Relaxed surfaces of Ti2B2C (R-3m)

Miller indices refer to the conventional cell with roughly a = 3.0 Å, c = 17.2 Å. A slab's termination, or an adsorbate's site, needn't be the most stable one. Unless it was free, the lattice is the bulk crystal's, which may come from another functional.

A (01-15) slab (12 B, 6 C and 12 Ti atoms), relaxed in r2SCAN:
30
Lattice="3.0417 0 0 1.5208 7.2208 0 0 0 25.8126" pbc="T T F"
B 3.042 2.308 7.451
C 3.042 5.628 7.579
Ti 1.521 4.127 7.677
Ti 1.521 7.068 7.79
B 1.521 1.724 7.906
B 1.521 0.69 9.42
Ti 3.042 2.528 9.761
C 1.521 4.005 9.758
Ti 3.042 5.501 9.816
B 3.042 0.096 10.076
B 1.521 6.316 11.531
Ti 1.521 0.927 11.826
C 3.042 2.41 11.86
Ti 1.521 3.908 11.903
B 3.042 5.725 12.178
B 3.042 4.727 13.635
Ti 1.521 6.544 13.909
C 1.521 0.82 13.953
Ti 3.042 2.304 13.987
B 1.521 4.135 14.281
B 1.521 3.135 15.736
Ti 3.042 4.95 15.997
Ti 1.521 0.702 16.051
C 1.521 6.447 16.055
B 3.042 2.54 16.392
B 3.042 1.507 17.907
Ti 1.521 3.383 18.023
Ti 1.521 6.325 18.135
C 3.041 4.824 18.234
B 1.521 0.923 18.362

A (01-18) slab (14 B, 7 C and 14 Ti atoms), relaxed in r2SCAN with the first 13 atoms held:
35
Lattice="3.0417 0 0 0 9.0669 0 0 0 26.1497" pbc="T T F"
C 1.521 3.848 11.054
Ti 0 5.286 11.426
B 0 7.723 11.635
B 1.521 7 12.138
Ti 1.521 0.37 12.347
C 0 1.808 12.719
Ti 1.521 3.245 13.091
B 1.521 5.682 13.301
B 0 4.959 13.803
Ti 0 7.396 14.012
C 1.521 8.834 14.385
Ti 0 1.204 14.757
B 0 3.641 14.966
Ti 0 6.634 7.448
C 1.521 7.961 7.622
Ti 0 0.322 8.212
B 0 2.705 8.394
B 1.521 2.037 8.701
Ti 1.521 4.4 9.051
C 0 5.864 9.319
Ti 1.521 7.342 9.799
B 1.521 0.699 9.962
B 0 9.038 10.466
Ti 0 2.398 10.705
B 1.521 2.901 15.475
Ti 1.521 5.352 15.66
C 0 6.782 16.053
Ti 1.521 8.241 16.391
B 1.521 1.595 16.691
B 0 0.903 17.202
Ti 0 3.332 17.268
C 1.521 4.703 17.778
Ti 0 6.171 18.075
B 0 8.511 18.241
B 1.521 7.839 18.585
